Relaxed point defects in CaSi2B2O8 (Pnma)

Each is one defect in a periodic cell, named by the atoms that it adds and removes. Nearby atoms may have rearranged, and its site needn't be the most stable one. Unless it was free, the lattice is the bulk crystal's, which may come from another functional.

One interstitial Ni atom (B16Ca8NiO64Si16, charge +1, atomic moments summing to 1 μB), loosely relaxed in r2SCAN:
105
Lattice="-8.0381 -7.7341 0 8.0381 -7.7341 0 0 -7.7341 8.7725" pbc="T T T"
O -1.453 -13.535 0.627
O 2.467 -11.597 0.599
O -5.572 -7.737 0.599
O 2.51 -7.661 0.598
O -1.553 -5.8 0.553
O 2.511 -3.942 0.598
Ca 0.958 -13.534 0.678
B -2.028 -12.201 0.678
B -2.109 -7.13 0.697
B 6.01 -7.134 0.678
Ca 0.722 -5.801 0.706
B -2.109 -4.471 0.696
Ni 3.542 -5.802 0.769
O -1.025 -11.26 1.188
O 7.014 -8.075 1.188
O -0.989 -8.017 1.175
O -0.989 -3.584 1.174
O -3.94 -9.659 1.425
O 4.099 -9.676 1.424
O -3.219 -12.207 1.604
O 4.82 -7.128 1.606
O 4.83 -12.199 1.653
Si 3.578 -11.186 1.7
Si -4.46 -11.138 1.732
Si 3.578 -8.197 1.733
Si -4.46 -8.148 1.7
O -3.208 -7.136 1.653
Si -0.433 -15.897 2.707
Si -0.434 -11.173 2.707
Si -0.422 -8.162 2.697
Si -0.422 -3.439 2.697
O 0.8 -14.858 2.757
O 0.801 -12.211 2.757
O 0.822 -7.129 2.767
O 0.822 -4.472 2.767
O 0.107 -17.401 2.947
O 0.107 -9.669 2.947
O -5.024 -11.282 3.236
O 2.992 -11.272 3.211
O -5.046 -8.063 3.211
O 3.014 -8.053 3.235
B 1.933 -14.85 3.687
Ca 4.943 -13.534 3.709
B -6.108 -12.223 3.72
B 1.933 -12.218 3.687
B 1.93 -7.112 3.72
O -1.57 -15.486 3.789
O -5.506 -13.535 3.847
Ca -3.098 -13.534 3.802
O 2.541 -13.534 3.766
O -1.571 -11.583 3.789
O 6.483 -11.572 3.779
O -1.555 -7.763 3.779
O -2.557 -17.396 4.996
O 1.546 -15.44 4.99
O -6.502 -11.609 5.003
O 1.546 -11.629 4.991
O -2.557 -9.673 4.996
O 1.536 -7.725 5.003
B -1.955 -16.083 5.097
B -1.954 -10.986 5.097
B 6.094 -10.975 5.073
Ca -4.954 -9.661 5.066
Ca 3.083 -9.674 5.067
B -1.944 -8.36 5.073
O 5.024 -15.15 5.538
O 5.024 -11.919 5.538
O -3.018 -15.145 5.586
O -3.017 -11.924 5.586
O -0.13 -13.534 5.825
O -0.105 -5.8 5.866
O -0.829 -18.72 6.013
O -0.819 -16.072 6.023
O -0.819 -10.996 6.023
O -0.828 -8.348 6.013
Si 0.411 -19.752 6.095
Si 0.417 -15.033 6.077
Si 0.417 -12.035 6.077
Si 0.411 -7.317 6.095
Si 4.47 -15.054 7.049
Si 4.47 -12.016 7.049
O -4.859 -16.081 7.141
O 3.215 -16.064 7.149
Si -3.615 -15.047 7.098
Si -3.615 -12.023 7.098
O -4.858 -10.988 7.14
O 3.216 -11.005 7.15
O 3.937 -13.535 7.3
O -4.129 -13.535 7.365
O 0.969 -19.604 7.617
O -7.069 -15.199 7.618
O 1.012 -15.138 7.593
O 1.012 -11.931 7.594
B 2.07 -18.704 8.089
Ca -0.904 -17.388 8.094
B -5.968 -16.099 8.09
B 2.08 -16.058 8.059
B 2.081 -11.011 8.059
Ca -0.903 -9.68 8.095
O -2.439 -19.376 8.153
O 1.504 -17.367 8.236
O -2.502 -15.494 8.192
O 5.598 -15.428 8.154
O -2.502 -11.575 8.192
O 1.505 -9.703 8.237

One interstitial Ni atom (B16Ca8NiO64Si16, charge +3, atomic moments summing to 1 μB), loosely relaxed in r2SCAN:
105
Lattice="-8.0381 -7.7341 0 8.0381 -7.7341 0 0 -7.7341 8.7725" pbc="T T T"
O -1.611 -5.8 0.494
O -1.435 -13.534 0.582
B -1.956 -12.193 0.628
O 2.46 -11.587 0.606
O -5.579 -7.747 0.606
O 2.565 -7.485 0.615
B 6.082 -7.142 0.628
O 2.565 -4.117 0.615
Ca 0.997 -13.534 0.685
B -2.137 -7.133 0.675
Ca 0.603 -5.801 0.705
B -2.137 -4.468 0.675
Ni 3.62 -5.8 0.802
O -1.05 -11.259 1.217
O 6.988 -8.076 1.217
O -0.988 -7.992 1.158
O -0.988 -3.609 1.157
O -3.95 -9.665 1.38
O 4.089 -9.67 1.38
O -3.257 -12.257 1.564
O 4.822 -12.198 1.649
O -3.216 -7.137 1.648
O 4.781 -7.077 1.564
Si 3.575 -11.191 1.707
Si -4.475 -11.111 1.741
Si 3.564 -8.224 1.742
Si -4.464 -8.143 1.707
Si -0.434 -15.899 2.732
Si -0.434 -11.17 2.731
Si -0.444 -8.161 2.687
Si -0.445 -3.44 2.687
O 0.795 -14.859 2.763
O 0.795 -12.21 2.763
O 0.81 -7.138 2.76
O 0.81 -4.462 2.76
O 0.09 -17.407 2.953
O 0.091 -9.662 2.952
O 2.992 -11.261 3.215
O -5.056 -11.214 3.221
O -5.046 -8.074 3.215
O 2.982 -8.12 3.221
O 2.625 -5.8 3.566
B 1.932 -14.852 3.691
Ca 4.93 -13.535 3.69
B -6.096 -12.227 3.667
B 1.933 -12.217 3.691
B 1.943 -7.107 3.667
O -1.597 -15.505 3.796
O 2.535 -13.535 3.767
O -1.597 -11.564 3.796
O 6.456 -11.589 3.757
O -1.582 -7.747 3.756
Ca -3.004 -13.534 3.92
O 1.536 -15.443 4.993
O -6.439 -11.771 5.012
O 1.537 -11.627 4.993
O 5.469 -9.696 5.006
O -2.569 -9.639 5.007
O 1.599 -7.563 5.012
B -1.98 -16.114 5.11
B -1.979 -10.956 5.11
B 6.103 -11.001 5.057
Ca -4.958 -9.661 5.066
Ca 3.08 -9.673 5.066
B -1.935 -8.335 5.057
O -3.053 -15.181 5.592
O 5.05 -15.091 5.566
O 5.05 -11.978 5.566
O -3.052 -11.889 5.591
O -0.17 -13.535 5.799
O -0.795 -18.714 5.952
O -0.837 -16.077 6.028
O -0.837 -10.992 6.028
O -0.794 -8.355 5.952
O -0.141 -5.8 6.005
Si 0.425 -19.76 6.105
Si 0.391 -15.029 6.055
Si 0.391 -12.041 6.055
Si 0.425 -7.309 6.105
Si -3.648 -15.064 7.103
Si 4.518 -15.062 7.072
Si -3.648 -12.006 7.103
Si 4.518 -12.007 7.072
O 3.159 -18.682 7.154
O -4.879 -16.121 7.155
O 3.221 -16.01 7.157
O 3.221 -11.059 7.157
O -4.156 -13.535 7.338
O 0.942 -19.49 7.634
O -7.095 -15.312 7.633
O 1.01 -15.104 7.576
O 4.042 -13.535 7.555
O 1.01 -11.965 7.577
B 2.075 -15.998 8.015
B 2.075 -11.071 8.015
B 2.077 -18.658 8.12
Ca -0.885 -17.367 8.085
B -5.961 -16.145 8.12
Ca -0.884 -9.702 8.086
O -2.396 -19.324 8.158
O -2.537 -15.516 8.192
O 5.642 -15.48 8.158
O -2.537 -11.553 8.192
O 1.562 -17.282 8.342
O 1.562 -9.787 8.342

One interstitial Co atom (B16Ca8CoO64Si16, charge +3), loosely relaxed in r2SCAN:
105
Lattice="-8.0381 -7.7341 0 8.0381 -7.7341 0 0 -7.7341 8.7725" pbc="T T T"
O -1.568 -13.552 0.543
B 5.626 -6.893 0.543
O -1.564 -5.783 0.546
B -2.4 -4.701 0.545
B -2.113 -12.164 0.649
O 2.483 -11.638 0.588
O 2.473 -7.698 0.588
B -2.114 -7.17 0.647
Ca 0.829 -13.46 0.689
O -5.749 -8.212 0.727
Ca 0.827 -5.872 0.693
O 2.292 -3.392 0.724
Co 0.924 -1.934 1.03
O 7.562 -8.367 1.113
O -0.479 -3.238 1.118
O -1.045 -11.328 1.198
O -1.05 -8.01 1.2
O 4.111 -9.664 1.372
O -3.327 -12.244 1.473
O -3.332 -7.086 1.467
O 4.856 -12.171 1.64
O -3.733 -9.666 1.632
O 4.844 -7.153 1.638
Si 3.561 -11.15 1.688
Si 3.554 -8.182 1.688
Si -4.423 -11.117 1.76
Si -4.425 -8.216 1.759
Si -0.287 -15.904 2.735
Si -0.448 -11.17 2.712
Si -0.451 -8.163 2.712
Si -0.284 -3.436 2.738
O 0.854 -14.778 2.815
O 0.806 -12.189 2.776
O 0.802 -7.143 2.78
O 0.86 -4.557 2.814
O 0.083 -9.666 2.93
O 0.481 -17.404 2.983
O 3.003 -11.239 3.2
O 2.999 -8.096 3.2
O -4.997 -8.008 3.249
O -4.992 -11.329 3.251
O -1.534 -15.629 3.693
B 1.982 -14.784 3.747
Ca -3.085 -13.527 3.731
Ca 4.951 -13.542 3.727
B -6.053 -12.286 3.749
B 1.943 -12.182 3.703
O 6.511 -11.446 3.701
B 1.941 -7.152 3.705
O 2.582 -13.479 3.819
O -1.595 -11.557 3.791
O -1.598 -7.778 3.792
O 2.584 -5.857 3.824
O -2.583 -17.404 5.031
O 1.582 -15.406 5.021
O -6.454 -11.661 5.021
O 1.549 -11.59 5.003
Ca 3.077 -9.667 5.022
O 1.546 -7.745 5.005
B -1.943 -16.117 5.059
B -1.959 -10.993 5.109
B 6.099 -10.955 5.064
Ca -4.973 -9.666 5.07
O -2.556 -9.668 5.095
B -1.962 -8.341 5.109
O -3.001 -15.146 5.517
O 5.043 -11.928 5.521
O 4.996 -15.129 5.554
O -3.036 -11.941 5.556
O -0.127 -13.538 5.825
O -0.126 -5.795 5.824
O -0.801 -18.714 5.964
O -0.804 -16.088 5.955
Si 0.417 -19.765 6.083
Si 0.414 -15.038 6.082
Si 0.431 -12.047 6.084
O -0.829 -11.032 6.056
O -0.833 -8.3 6.058
Si 0.428 -7.285 6.085
Si -3.563 -15.06 7.04
Si 4.347 -15.011 7.021
Si -3.688 -12.06 7.022
Si 4.477 -12.011 7.043
O 3.145 -16.068 7.127
O -4.886 -10.998 7.125
O -4.804 -16.094 7.204
O 3.234 -10.976 7.202
O -4.144 -13.575 7.332
O 3.894 -13.495 7.337
O 0.952 -19.626 7.616
O 0.942 -15.182 7.618
O -6.948 -15.064 7.597
O 1.094 -12.008 7.596
O 1.309 -9.667 7.95
B -5.986 -16.071 7.983
B 2.054 -10.998 7.981
Ca -1.275 -9.664 7.958
O -2.414 -19.325 8.112
B 2.048 -18.723 8.088
Ca -0.878 -17.398 8.066
B 2.042 -16.082 8.089
O -2.412 -15.474 8.107
O 1.483 -17.404 8.249
O 5.454 -15.412 8.179
O -2.578 -11.657 8.176

One interstitial Co atom (B16Ca8CoO64Si16, charge +1, atomic moments summing to 2 μB), loosely relaxed in r2SCAN:
105
Lattice="-8.0381 -7.7341 0 8.0381 -7.7341 0 0 -7.7341 8.7725" pbc="T T T"
O -1.53 -5.801 0.545
O -1.452 -13.535 0.626
O 2.475 -11.596 0.59
O -5.562 -7.74 0.591
O 2.511 -7.72 0.592
O 2.513 -3.884 0.591
Ca 0.96 -13.535 0.669
B -2.019 -12.197 0.682
B -2.093 -7.126 0.686
B 6.02 -7.139 0.682
Ca 0.747 -5.801 0.68
Co 3.51 -5.802 0.688
B -2.093 -4.476 0.685
O -1.002 -11.263 1.182
O 7.037 -8.075 1.182
O -0.983 -8.023 1.167
O -0.983 -3.579 1.167
O 4.142 -9.697 1.413
O -3.895 -9.639 1.414
O -3.207 -12.194 1.607
O 4.842 -12.214 1.637
O -3.196 -7.122 1.637
O 4.832 -7.141 1.608
Si 3.595 -11.198 1.689
Si -4.437 -11.112 1.711
Si 3.602 -8.224 1.71
Si -4.443 -8.139 1.69
Si -0.413 -15.903 2.7
Si -0.413 -11.169 2.7
Si -0.413 -8.164 2.688
O 0.83 -4.473 2.75
Si -0.412 -3.438 2.687
O 0.817 -14.86 2.755
O 0.818 -12.211 2.754
O 0.831 -7.13 2.751
O 0.128 -17.405 2.943
O 0.127 -9.666 2.942
O -5.023 -11.255 3.207
O 3.012 -11.276 3.202
O -5.026 -8.059 3.203
O 3.016 -8.083 3.206
B 1.95 -14.851 3.683
Ca 4.956 -13.535 3.703
B -6.08 -12.224 3.677
B 1.95 -12.218 3.683
B 1.959 -7.114 3.677
O 2.592 -5.802 3.72
O -1.554 -15.5 3.781
Ca -3.033 -13.535 3.796
O 2.557 -13.534 3.765
O -1.555 -11.572 3.78
O 6.492 -11.577 3.768
O -1.547 -7.759 3.768
O -2.544 -17.408 5
O 1.561 -15.443 4.984
O -6.46 -11.661 4.987
O 1.561 -11.626 4.984
O -2.544 -9.662 4.999
O 1.578 -7.675 4.987
B -1.939 -16.094 5.091
B -1.939 -10.977 5.09
B 6.115 -10.985 5.068
Ca -4.945 -9.668 5.057
Ca 3.092 -9.668 5.057
B -1.923 -8.351 5.068
O 5.053 -15.13 5.546
O 5.054 -11.941 5.547
O -3.004 -15.151 5.569
O -3.003 -11.92 5.568
O -0.113 -13.535 5.819
O -0.117 -5.801 5.845
O -0.793 -18.72 5.992
O -0.805 -16.076 6.014
O -0.805 -10.994 6.014
O -0.793 -8.351 5.991
Si 0.435 -19.767 6.075
Si 0.431 -15.038 6.071
Si 0.431 -12.032 6.07
Si 0.434 -7.303 6.075
O -4.839 -16.08 7.132
O 3.228 -16.065 7.135
Si 4.487 -15.06 7.055
Si -3.596 -15.048 7.082
Si -3.596 -12.022 7.082
Si 4.486 -12.014 7.054
O -4.839 -10.991 7.131
O 3.23 -11.006 7.134
O -4.112 -13.535 7.341
O 3.957 -13.537 7.36
O 0.998 -19.631 7.597
O -7.039 -15.176 7.596
O 1.026 -15.145 7.586
O 1.026 -11.925 7.585
B 2.09 -16.076 8.048
B 2.091 -10.995 8.047
B 2.084 -18.716 8.072
Ca -0.894 -17.388 8.083
B -5.954 -16.089 8.073
Ca -0.894 -9.683 8.083
O -2.427 -19.361 8.156
O 1.503 -17.384 8.195
O -2.483 -15.486 8.177
O 5.613 -15.443 8.156
O -2.484 -11.584 8.177
O 1.504 -9.687 8.195

One interstitial Co atom (B16Ca8CoO64Si16, charge -1, atomic moments summing to 1.9 μB), loosely relaxed in r2SCAN:
105
Lattice="-8.0381 -7.7341 0 8.0381 -7.7341 0 0 -7.7341 8.7725" pbc="T T T"
O 2.429 -11.458 0.538
O -1.384 -13.469 0.602
O -5.615 -7.791 0.63
O 2.549 -3.78 0.581
Ca 0.97 -13.545 0.69
B -1.997 -12.165 0.677
B -2.105 -7.063 0.739
Ca 0.884 -5.986 0.735
Co 3.658 -5.903 0.705
O -1.527 -5.742 0.669
B -2.108 -4.407 0.723
O 1.88 -8.523 0.77
B 6.069 -7.105 0.756
O -1.005 -11.185 1.167
O 7.196 -8.006 1.158
O -1.025 -3.48 1.191
O -1.061 -7.995 1.253
O 4.108 -9.483 1.403
O -3.867 -9.613 1.495
Si 3.32 -7.941 1.5
O -3.17 -12.153 1.615
O 4.78 -12.072 1.612
Si 3.559 -10.975 1.625
O -3.273 -7.049 1.618
Si -4.423 -11.109 1.732
Si -4.466 -8.126 1.72
O 5.047 -7.126 1.738
Si -0.383 -15.881 2.71
O 0.813 -12.171 2.728
Si -0.434 -11.143 2.699
O 0.858 -4.448 2.703
Si -0.386 -3.42 2.684
O 0.833 -14.823 2.83
Si -0.489 -8.132 2.773
O 0.72 -7.073 2.889
O 0.158 -17.386 2.963
O 0.037 -9.637 3.034
O 2.968 -11.179 3.149
O -4.998 -11.266 3.235
O -5.02 -8.026 3.242
O 2.981 -7.964 3.179
B 1.957 -12.153 3.647
B 1.972 -14.8 3.724
Ca -3.154 -13.639 3.724
O 2.577 -13.475 3.74
Ca 4.941 -13.503 3.687
B -6.103 -12.192 3.699
B 1.93 -7.099 3.727
O -1.518 -15.514 3.805
O -1.555 -11.602 3.773
O 6.547 -11.585 3.793
O -1.679 -7.767 3.829
O -5.554 -13.499 3.931
O -6.562 -11.539 4.944
O -2.519 -17.429 5.007
O 1.618 -15.374 5.049
O 1.564 -11.609 4.968
O -2.575 -9.731 5.044
Ca 3.119 -9.601 4.965
O 1.563 -7.767 5.024
B -1.92 -16.11 5.085
B -1.933 -11.036 5.089
B 6.125 -11.009 5.088
Ca -4.984 -9.621 5.158
B -2.028 -8.381 5.151
O 5.044 -11.953 5.531
O -3.006 -15.187 5.584
O -2.938 -12.029 5.57
O 4.918 -15.252 5.681
O -0.116 -5.838 5.735
O -0.091 -13.537 5.851
O -0.796 -16.092 6.004
O -0.787 -11.006 6.01
O -0.847 -8.354 6.022
Si 0.418 -19.809 6.051
O -0.829 -18.777 6.066
Si 0.433 -15.046 6.106
Si 0.459 -12.029 6.079
Si 0.407 -7.333 6.073
Si 4.47 -12.009 7.043
Si -3.58 -15.057 7.1
Si -3.551 -12.062 7.069
O -4.808 -11.065 7.065
O 3.231 -10.977 7.097
O -4.822 -16.078 7.181
Si 4.391 -15.093 7.242
O 3.158 -16.129 7.346
O 3.931 -13.516 7.327
O -4.095 -13.554 7.371
O 1.097 -19.889 7.525
O -7.042 -15.158 7.588
O 0.938 -15.218 7.634
O 1.066 -11.948 7.588
O 1.326 -17.583 7.7
B 2.046 -18.819 7.938
B 2.1 -10.982 8.039
Ca -0.946 -17.338 8.099
B 1.886 -16.303 8.12
B -5.979 -16.091 8.071
O 1.471 -9.68 8.129
Ca -0.927 -9.65 8.107
O -2.458 -19.332 8.155
O -2.443 -15.421 8.195
O 5.662 -15.412 8.205
O -2.447 -11.595 8.158

One interstitial Co atom (B16Ca8CoO64Si16, charge -3), loosely relaxed in r2SCAN:
105
Lattice="-8.0381 -7.7341 0 8.0381 -7.7341 0 0 -7.7341 8.7725" pbc="T T T"
Co 4.061 -5.975 0.425
O -1.336 -13.49 0.649
B -1.995 -12.168 0.623
O 2.425 -11.453 0.573
O -5.582 -7.84 0.613
Ca 1.013 -13.542 0.692
O 2.007 -8.316 0.724
B -2.056 -7.063 0.747
B 6.11 -7.135 0.655
Ca 1.168 -5.868 0.66
O -1.457 -5.755 0.667
B -2.074 -4.443 0.738
O 2.308 -3.514 0.71
O -1.012 -11.188 1.168
O 7.181 -8.065 1.151
O -1.036 -3.489 1.235
O -1.048 -8.032 1.25
O 4.155 -9.52 1.371
Si 3.482 -7.948 1.433
O -3.804 -9.639 1.513
O -3.21 -12.181 1.57
O 4.785 -12.111 1.573
Si 3.597 -11.01 1.634
O -3.235 -7.061 1.596
Si -4.46 -11.121 1.694
Si -4.409 -8.147 1.699
O 5.032 -7.136 1.676
Si -0.392 -15.908 2.699
O 0.812 -12.157 2.721
Si -0.442 -11.143 2.687
O 0.838 -14.864 2.765
Si -0.466 -8.118 2.766
O 0.778 -7.091 2.837
O 0.826 -4.456 2.781
Si -0.445 -3.456 2.751
O 0.097 -17.412 3.017
O 0.034 -9.642 3.028
O 3.066 -7.897 3.088
O -4.979 -11.287 3.23
O 2.983 -11.175 3.15
O -4.999 -8.035 3.212
O 2.547 -13.488 3.637
B 1.963 -12.161 3.622
B 1.973 -14.82 3.665
Ca -3.176 -13.605 3.672
B -6.089 -12.175 3.72
B 1.982 -7.111 3.678
O -1.519 -15.466 3.777
O -1.551 -11.659 3.751
O -5.535 -13.496 3.909
O 6.48 -11.61 3.856
O -1.61 -7.748 3.863
Ca 4.825 -13.593 4.182
O -2.495 -17.371 5.006
O 1.605 -15.401 4.981
O 1.595 -11.629 4.966
O -6.494 -11.532 4.987
O -2.491 -9.767 4.986
O 1.635 -7.789 4.977
B -1.901 -16.067 5.07
B -1.905 -11.071 5.065
Ca 3.199 -9.764 5.121
B 6.067 -11.002 5.185
Ca -4.852 -9.547 5.183
B -1.962 -8.411 5.188
O -2.963 -15.115 5.573
O -2.946 -12.028 5.568
O 4.995 -15.383 5.741
O 4.991 -11.811 5.684
O -0.056 -5.834 5.705
O -0.057 -13.536 5.818
O -0.772 -16.067 5.979
O -0.769 -11.042 5.976
O -0.732 -8.394 6.012
Si 0.484 -7.332 6.036
Si 0.441 -19.792 6.056
O -0.788 -18.751 6.065
Si 0.469 -15.039 6.075
Si 0.491 -12.039 6.083
O 3.597 -13.612 6.294
Si -3.536 -15.034 7.091
Si -3.538 -12.055 7.079
O -4.791 -11.053 7.11
O -4.762 -16.075 7.164
Si 4.226 -12.327 7.245
O 3.194 -10.992 7.222
O 3.15 -16.168 7.272
Si 4.236 -14.884 7.315
O -4.089 -13.546 7.385
O 1.102 -19.859 7.542
O -6.93 -15.047 7.545
O 0.963 -15.191 7.6
O 1.008 -11.912 7.618
O 1.319 -17.557 7.81
B 2.049 -18.793 7.975
B -5.953 -16.059 8.025
O 1.41 -9.598 7.975
O -2.404 -19.386 8.122
Ca -1.009 -17.394 8.061
B 1.937 -16.253 8.071
O 5.743 -15.43 8.135
O -2.401 -11.622 8.144
B 2.046 -10.911 8.073
Ca -0.97 -9.662 8.073
O -2.396 -15.405 8.173

One interstitial Co atom (B16Ca8CoO64Si16, charge -2, atomic moments summing to 1.1 μB), loosely relaxed in r2SCAN:
105
Lattice="-8.0381 -7.7341 0 8.0381 -7.7341 0 0 -7.7341 8.7725" pbc="T T T"
O 2.429 -11.498 0.54
Co 3.798 -6.103 0.522
O -1.36 -13.484 0.574
B -2.009 -12.196 0.622
O -5.59 -7.855 0.611
O 2.425 -3.6 0.609
Ca 0.978 -13.579 0.681
B -2.086 -7.071 0.735
B 6.12 -7.147 0.731
Ca 1.031 -5.973 0.724
O -1.493 -5.759 0.664
B -2.087 -4.432 0.717
O 1.911 -8.521 0.761
O -0.75 -15.749 1.14
O -1.039 -11.202 1.161
O -1.009 -3.491 1.178
O -1.079 -8.024 1.265
O 4.133 -9.523 1.392
O -3.234 -12.216 1.482
O -3.814 -9.646 1.533
Si 3.379 -7.957 1.458
O 4.794 -12.103 1.601
Si 3.572 -11.007 1.613
O -3.266 -7.057 1.6
Si -4.445 -11.139 1.693
Si -4.436 -8.161 1.71
O 5.137 -7.186 1.748
Si -0.338 -15.887 2.7
O 0.795 -12.177 2.735
Si -0.462 -11.157 2.687
O 0.867 -4.471 2.707
Si -0.367 -3.434 2.667
O 0.881 -14.833 2.807
Si -0.511 -8.139 2.789
O 0.724 -7.104 2.872
O 0.18 -17.402 2.96
O 0.002 -9.653 3.036
O 2.966 -11.188 3.131
O -4.965 -11.329 3.218
O -4.985 -8.025 3.235
O 3.001 -7.986 3.153
Ca -3.214 -13.647 3.621
B 1.957 -12.154 3.637
B 1.998 -14.806 3.716
O 2.584 -13.474 3.739
B -6.088 -12.218 3.698
O -1.601 -11.617 3.741
B 1.936 -7.136 3.705
O -1.449 -15.486 3.802
Ca 4.936 -13.551 3.752
O 6.554 -11.588 3.765
O -5.568 -13.534 3.941
O -1.686 -7.757 3.864
O -6.535 -11.547 4.939
Ca 3.141 -9.611 4.95
O -2.488 -17.395 4.955
O 1.625 -15.389 5.031
O 1.586 -11.605 4.961
B 6.138 -10.984 5.048
O 1.564 -7.805 5.001
B -1.885 -16.084 5.062
B -1.943 -11.053 5.074
O -2.565 -9.741 5.056
Ca -4.929 -9.597 5.171
B -2.052 -8.373 5.22
O 5.03 -11.879 5.48
O -2.972 -15.161 5.559
O -2.947 -12.039 5.562
O -0.104 -5.844 5.695
O 4.909 -15.287 5.783
O -0.056 -13.544 5.843
Si 0.425 -19.814 6.029
O -0.812 -18.769 6.024
O -0.78 -16.092 6.004
O -0.783 -11.033 5.972
O -0.82 -8.367 6.031
Si 0.456 -15.055 6.103
Si 0.477 -12.033 6.065
Si 0.422 -7.338 6.056
Si 4.469 -11.988 7
O -4.79 -16.069 7.145
Si -3.547 -15.052 7.075
Si -3.548 -12.071 7.063
O -4.817 -11.092 7.073
O 3.251 -10.936 7.122
O 3.904 -13.472 7.154
O 3.113 -16.221 7.277
Si 4.306 -15.097 7.444
O -4.08 -13.563 7.374
O 1.087 -19.912 7.512
O 0.937 -15.242 7.634
O -6.978 -15.087 7.556
O 1.076 -11.93 7.571
O 1.295 -17.622 7.738
B 2.034 -18.849 7.94
B -5.963 -16.074 8.018
B 2.084 -10.929 8.021
O 1.435 -9.631 7.986
O -2.411 -19.355 8.085
Ca -0.956 -17.346 8.095
B 1.893 -16.339 8.11
O -2.434 -11.616 8.148
Ca -0.937 -9.671 8.078
O 5.761 -15.47 8.19
O -2.421 -15.425 8.18

One interstitial Co atom (B16Ca8CoO64Si16, atomic moments summing to 1.4 μB), loosely relaxed in r2SCAN:
105
Lattice="-8.0381 -7.7341 0 8.0381 -7.7341 0 0 -7.7341 8.7725" pbc="T T T"
O -1.402 -13.535 0.564
B -1.982 -12.197 0.638
O 2.485 -11.566 0.592
O -5.553 -7.77 0.593
O 2.474 -7.733 0.568
B 6.057 -7.139 0.638
O -1.523 -5.801 0.603
O 2.474 -3.87 0.568
Ca 0.987 -13.535 0.672
B -2.079 -7.133 0.7
Ca 0.829 -5.801 0.74
B -2.079 -4.47 0.7
Co 3.51 -5.801 0.791
O -0.951 -11.264 1.141
O 7.088 -8.073 1.141
O -0.971 -8.033 1.179
O -0.971 -3.569 1.178
O -3.954 -9.723 1.468
O 4.085 -9.613 1.468
O -3.123 -12.184 1.57
O 4.839 -12.167 1.634
O -3.199 -7.17 1.633
O 4.915 -7.152 1.57
Si -4.464 -11.25 1.73
Si 3.595 -11.133 1.694
Si -4.444 -8.203 1.694
Si 3.574 -8.087 1.73
Si -0.411 -15.891 2.679
O 0.826 -14.855 2.749
O 0.826 -12.216 2.75
Si -0.411 -11.18 2.679
Si -0.397 -8.166 2.699
Si -0.397 -3.437 2.699
O 0.84 -7.131 2.789
O 0.839 -4.472 2.789
O 0.129 -17.395 2.937
O 0.129 -9.677 2.937
O 3.007 -11.261 3.203
O -5.03 -8.075 3.203
O -4.981 -11.334 3.271
O 3.057 -8.003 3.271
B 1.959 -14.854 3.674
Ca -3.219 -13.536 3.691
O 2.569 -13.535 3.743
Ca 4.957 -13.536 3.675
B 1.959 -12.217 3.674
O -1.56 -15.495 3.75
B -6.104 -12.223 3.764
O -1.56 -11.577 3.751
O 6.5 -11.57 3.774
O -1.538 -7.767 3.774
B 1.934 -7.114 3.763
O -5.592 -13.536 4.052
O -2.546 -17.395 4.981
O 1.569 -15.43 4.979
O 1.569 -11.64 4.979
O -6.527 -11.526 5.001
O -2.546 -9.676 4.981
O 1.51 -7.811 5
B -1.944 -16.075 5.061
B -1.944 -10.996 5.061
B 6.094 -10.979 5.067
Ca -4.941 -9.661 5.057
Ca 3.097 -9.675 5.057
B -1.944 -8.358 5.067
O 5.024 -15.149 5.525
O 5.023 -11.921 5.525
O -2.995 -15.132 5.56
O -2.995 -11.938 5.56
O -0.113 -13.535 5.809
O -0.075 -5.801 5.814
O -0.836 -18.731 6.019
O -0.805 -16.076 5.982
O -0.805 -10.994 5.983
O -0.836 -8.34 6.02
Si 0.417 -19.749 6.089
Si 0.428 -15.037 6.056
Si 0.428 -12.034 6.056
Si 0.417 -7.321 6.089
Si 4.484 -15.057 7.049
Si 4.484 -12.013 7.049
O -4.826 -16.069 7.131
O 3.229 -16.067 7.13
Si -3.577 -15.043 7.075
Si -3.577 -12.027 7.075
O -4.826 -11.001 7.131
O 3.229 -11.003 7.13
O 3.969 -13.535 7.311
O -4.095 -13.535 7.359
O 1.01 -19.654 7.6
O -7.028 -15.151 7.6
O 1.015 -15.152 7.567
O 1.015 -11.918 7.567
B 2.083 -16.078 8.035
B 2.083 -10.992 8.035
O -2.404 -19.357 8.119
B 2.087 -18.719 8.065
Ca -0.888 -17.372 8.072
O 1.496 -17.394 8.148
B -5.951 -16.085 8.065
O 5.634 -15.448 8.119
Ca -0.888 -9.699 8.073
O 1.496 -9.677 8.148
O -2.458 -15.474 8.172
O -2.458 -11.597 8.172
